Relaxed structures: I4/mmm Ba2SnO4(001) on Pnma LaYO3(100)

6 cells of Ba2SnO4(001) on 2 of LaYO3(100), with [1-10] along [001]; the film is strained by +0.1% and −3.5% in the plane and +1.5% along its normal. The learned potential PET-MAD placed the film on the substrate, for up to three pairs of terminations. DFT then relaxed up to 6 Å on each side of the interface, with the rest of the substrate held and the rest of the film rigid, and the same atoms of each slab alone.

The interface (36 Ba, 24 La, 144 O, 18 Sn and 24 Y atoms), relaxed in r2SCAN+rVV10:
246
Lattice="5.8676 0 0 0 16.9742 0 0 0 50.4" pbc="T T F"
O 5.118 0.135 6.975
O 5.119 4.106 6.978
O 5.118 8.622 6.975
O 5.119 12.593 6.978
O 2.282 2.12 7.443
O 2.282 10.607 7.443
La 5.817 6.365 7.626
La 5.817 14.852 7.626
Y 3.102 0.098 7.836
Y 3.101 4.144 7.838
Y 3.102 8.585 7.836
Y 3.101 12.631 7.838
La 0.062 2.122 7.93
La 0.062 10.609 7.93
O 3.574 6.364 8.047
O 3.574 14.851 8.047
O 1.266 4.877 9
O 1.265 7.856 8.996
O 1.266 13.364 9
O 1.265 16.343 8.996
O 4.008 0.545 9.709
O 4.009 3.692 9.708
O 4.008 9.032 9.709
O 4.009 12.179 9.708
O 0.772 2.121 10.387
O 0.772 10.609 10.387
La 2.799 6.365 10.472
La 2.799 14.852 10.472
Y 0.029 0.01 10.791
Y 0.031 4.232 10.791
Y 0.029 8.497 10.791
Y 0.031 12.719 10.791
O 5.147 6.366 11.092
O 5.147 14.853 11.092
La 3.021 2.121 11.152
La 3.021 10.608 11.152
O 1.808 4.83 11.995
O 1.808 7.901 11.995
O 1.808 13.317 11.995
O 1.808 16.388 11.995
O 4.741 0.587 12.676
O 4.741 3.657 12.676
O 4.741 9.074 12.676
O 4.741 12.144 12.676
O 2.17 2.122 13.49
O 2.17 10.609 13.49
La 0.093 6.365 13.552
La 0.093 14.852 13.552
Y 2.934 0 13.854
Y 2.934 4.244 13.854
Y 2.934 8.487 13.854
Y 2.934 12.731 13.854
La 5.774 2.122 14.156
O 3.697 6.365 14.218
La 5.774 10.609 14.156
O 3.697 14.852 14.218
O 1.126 4.83 15.032
O 1.126 7.901 15.032
O 1.126 13.317 15.032
O 1.126 16.388 15.032
O 4.06 0.587 15.713
O 4.06 3.657 15.713
O 4.06 9.074 15.713
O 4.06 12.144 15.713
O 0.764 2.122 16.528
O 0.764 10.609 16.528
La 2.841 6.365 16.589
La 2.841 14.852 16.589
Y 0 0 16.891
Y 0 4.244 16.891
Y 0 8.487 16.891
Y 0 12.731 16.891
La 3.027 2.122 17.193
La 3.027 10.609 17.193
O 5.104 6.365 17.255
O 5.104 14.852 17.255
O 1.808 4.83 18.07
O 1.808 7.901 18.07
O 1.808 13.317 18.07
O 1.808 16.388 18.07
O 4.741 0.587 18.75
O 4.741 3.657 18.75
O 4.741 9.074 18.75
O 4.741 12.144 18.75
La 0.072 14.849 19.495
O 2.201 2.135 19.637
O 2.201 10.596 19.64
La 0.105 6.368 19.676
Y 2.946 0.034 19.854
Y 2.946 12.695 19.857
Y 2.962 4.242 20.057
Y 2.962 8.49 20.061
O 3.671 14.852 20.093
La 5.752 2.197 20.279
La 5.751 10.533 20.284
O 3.694 6.365 20.514
O 1.09 13.319 20.979
O 1.089 16.382 20.974
O 0.992 4.623 21.051
O 0.99 8.111 21.052
O 4.069 0.453 21.761
O 4.259 3.463 21.802
O 4.263 9.27 21.802
O 4.076 12.278 21.762
La 2.853 14.854 22.375
Y 0.073 12.965 22.788
Y 0.069 16.742 22.779
O 0.635 1.946 22.885
O 0.632 10.784 22.909
Y 0.228 4.157 23.085
La 3.159 6.358 23.068
Y 0.23 8.57 23.094
O 4.958 14.854 23.204
La 2.94 1.786 23.274
La 2.945 10.944 23.278
O 5.469 6.362 23.448
O 2.303 4.314 23.732
O 2.308 8.405 23.728
O 2.005 13.164 23.743
O 1.994 16.54 23.743
O 3.441 0.975 25.765
O 0.128 3.594 25.841
O 0.128 9.107 25.838
O 3.439 11.732 25.762
Ba 3.21 14.838 25.785
O 3.31 6.353 25.945
O 0.194 14.832 25.905
Ba 0.357 0.709 25.989
Ba 0.299 6.351 26.04
Ba 0.357 11.99 25.989
Ba 3.216 3.684 26.098
Ba 3.216 9.02 26.096
O 1.827 13.405 27.803
O 1.827 16.269 27.799
Sn 3.27 0.727 27.893
O 1.746 2.106 27.864
O 1.747 10.596 27.861
Sn 3.27 11.976 27.894
Sn 0.312 14.837 27.888
Sn 0.283 3.531 27.959
O 1.759 4.939 27.98
Sn 3.235 6.352 28.031
O 1.758 7.763 27.98
Sn 0.283 9.17 27.958
O 4.723 13.382 27.956
O 4.724 16.294 27.952
O 4.719 2.123 28.071
O 4.701 4.95 28.08
O 4.701 7.753 28.08
O 4.719 10.58 28.065
Ba 0.332 0.684 29.916
Ba 0.332 12.018 29.916
Ba 3.241 14.839 29.856
O 3.169 0.691 30.002
Ba 3.218 3.492 29.965
Ba 0.312 6.351 29.974
Ba 3.219 9.211 29.965
O 3.17 12.007 30.003
O 0.388 14.838 29.962
O 0.371 3.504 30.051
O 3.179 6.351 30.091
O 0.37 9.2 30.05
O 0.306 0.691 32.579
O 3.24 3.52 32.579
O 0.306 6.349 32.579
O 3.24 9.178 32.579
O 0.306 12.007 32.579
O 3.24 14.836 32.579
Ba 3.24 0.693 32.688
Ba 0.306 3.522 32.688
Ba 3.24 6.351 32.688
Ba 0.306 9.18 32.688
Ba 3.24 12.009 32.688
Ba 0.306 14.838 32.688
Sn 0.306 0.692 34.672
O 1.774 2.106 34.672
O 4.706 2.107 34.671
Sn 3.24 3.521 34.672
O 1.772 4.936 34.671
O 4.708 4.935 34.672
Sn 0.306 6.35 34.672
O 1.774 7.764 34.672
O 4.706 7.765 34.671
Sn 3.24 9.179 34.672
O 1.772 10.594 34.671
O 4.708 10.593 34.672
Sn 0.306 12.008 34.672
O 1.774 13.422 34.672
O 4.706 13.423 34.671
Sn 3.24 14.837 34.672
O 1.772 16.252 34.671
O 4.708 16.251 34.672
Ba 3.241 0.693 36.655
Ba 0.307 3.522 36.655
Ba 3.241 6.351 36.655
Ba 0.307 9.18 36.655
Ba 3.241 12.009 36.655
Ba 0.307 14.838 36.655
O 0.306 0.692 36.765
O 3.24 3.521 36.765
O 0.306 6.349 36.765
O 3.24 9.179 36.765
O 0.306 12.008 36.765
O 3.24 14.837 36.765
O 3.241 0.694 39.302
O 0.307 3.523 39.302
O 3.241 6.352 39.302
O 0.307 9.181 39.302
O 3.241 12.01 39.302
O 0.307 14.839 39.302
Ba 0.304 0.693 39.413
Ba 3.238 3.522 39.413
Ba 0.304 6.351 39.413
Ba 3.238 9.18 39.413
Ba 0.304 12.009 39.413
Ba 3.238 14.838 39.413
Sn 3.241 0.692 41.393
O 1.773 2.106 41.391
O 4.708 2.106 41.393
Sn 0.307 3.522 41.393
O 1.775 4.935 41.393
O 4.707 4.935 41.391
Sn 3.241 6.351 41.393
O 1.773 7.764 41.391
O 4.708 7.764 41.393
Sn 0.307 9.18 41.393
O 1.775 10.593 41.393
O 4.707 10.593 41.391
Sn 3.241 12.009 41.393
O 1.773 13.422 41.391
O 4.708 13.422 41.393
Sn 0.307 14.838 41.393
O 1.775 16.251 41.393
O 4.707 16.252 41.391
Ba 0.31 0.694 43.375
Ba 3.244 3.522 43.375
Ba 0.31 6.352 43.375
Ba 3.244 9.181 43.375
Ba 0.31 12.01 43.375
Ba 3.244 14.839 43.375
O 3.241 0.691 43.451
O 0.307 3.52 43.451
O 3.241 6.349 43.451
O 0.307 9.178 43.451
O 3.241 12.007 43.451
O 0.307 14.836 43.451

The strained slab of I4/mmm Ba2SnO4(001) alone (36 Ba, 72 O and 18 Sn atoms), relaxed in r2SCAN+rVV10:
126
Lattice="5.8676 0 0 0 16.9742 0 0 0 30.72" pbc="T T F"
O 3.229 0.692 6.574
O 0.292 3.521 6.575
O 3.231 6.35 6.575
O 0.292 9.179 6.575
O 3.229 12.007 6.575
O 0.293 14.837 6.574
Ba 0.295 0.694 6.665
Ba 3.23 3.522 6.665
Ba 0.293 6.352 6.665
Ba 3.23 9.181 6.665
Ba 0.295 12.009 6.665
Ba 3.229 14.839 6.665
Sn 3.228 0.693 8.634
O 1.761 2.107 8.636
O 4.695 2.107 8.637
Sn 0.294 3.522 8.634
O 1.761 4.936 8.635
O 4.695 4.936 8.638
Sn 3.228 6.351 8.634
O 1.761 7.764 8.635
O 4.695 7.765 8.638
Sn 0.294 9.18 8.634
O 1.762 10.594 8.636
O 4.695 10.595 8.638
Sn 3.228 12.009 8.634
O 1.761 13.422 8.635
O 4.694 13.423 8.636
Sn 0.294 14.838 8.633
O 1.761 16.252 8.635
O 4.695 16.252 8.636
Ba 0.293 0.693 10.621
Ba 3.227 3.522 10.621
Ba 0.293 6.351 10.621
Ba 3.227 9.18 10.621
Ba 0.293 12.009 10.621
Ba 3.227 14.838 10.621
O 3.228 0.692 10.724
O 0.295 3.522 10.724
O 3.227 6.351 10.724
O 0.295 9.179 10.724
O 3.227 12.009 10.723
O 0.295 14.838 10.723
O 0.293 0.691 13.268
O 3.227 3.52 13.268
O 0.293 6.349 13.268
O 3.227 9.178 13.268
O 0.293 12.007 13.268
O 3.227 14.836 13.268
Ba 3.227 0.693 13.376
Ba 0.294 3.522 13.376
Ba 3.227 6.351 13.376
Ba 0.294 9.18 13.376
Ba 3.227 12.009 13.376
Ba 0.294 14.838 13.376
Sn 0.293 0.692 15.36
O 1.762 2.106 15.361
O 4.693 2.107 15.36
Sn 3.227 3.521 15.36
O 1.759 4.936 15.36
O 4.695 4.935 15.361
Sn 0.293 6.35 15.36
O 1.762 7.764 15.361
O 4.693 7.765 15.36
Sn 3.227 9.179 15.36
O 1.759 10.594 15.36
O 4.695 10.593 15.361
Sn 0.293 12.008 15.36
O 1.762 13.422 15.361
O 4.693 13.423 15.36
Sn 3.227 14.837 15.36
O 1.759 16.252 15.36
O 4.695 16.251 15.361
Ba 3.228 0.693 17.344
Ba 0.294 3.522 17.344
Ba 3.228 6.351 17.344
Ba 0.294 9.18 17.344
Ba 3.228 12.009 17.344
Ba 0.294 14.838 17.344
O 0.293 0.692 17.454
O 3.227 3.521 17.454
O 0.293 6.349 17.454
O 3.227 9.179 17.454
O 0.293 12.008 17.454
O 3.227 14.837 17.454
O 3.228 0.694 19.991
O 0.294 3.523 19.991
O 3.228 6.352 19.991
O 0.294 9.181 19.991
O 3.228 12.01 19.991
O 0.294 14.839 19.991
Ba 0.291 0.693 20.102
Ba 3.225 3.522 20.102
Ba 0.291 6.351 20.102
Ba 3.225 9.18 20.102
Ba 0.291 12.009 20.102
Ba 3.225 14.838 20.102
Sn 3.228 0.692 22.082
O 1.76 2.106 22.08
O 4.696 2.106 22.082
Sn 0.294 3.522 22.082
O 1.762 4.935 22.082
O 4.694 4.935 22.08
Sn 3.228 6.351 22.082
O 1.76 7.764 22.08
O 4.696 7.764 22.082
Sn 0.294 9.18 22.082
O 1.762 10.593 22.082
O 4.694 10.593 22.08
Sn 3.228 12.009 22.082
O 1.76 13.422 22.08
O 4.696 13.422 22.082
Sn 0.294 14.838 22.082
O 1.762 16.251 22.082
O 4.694 16.252 22.08
Ba 0.297 0.694 24.064
O 3.228 0.691 24.14
O 0.294 3.52 24.14
Ba 3.231 3.522 24.064
O 3.228 6.349 24.14
Ba 0.297 6.352 24.064
O 0.294 9.178 24.14
Ba 3.231 9.181 24.064
Ba 0.297 12.01 24.064
O 3.228 12.007 24.14
O 0.294 14.836 24.14
Ba 3.231 14.839 24.064
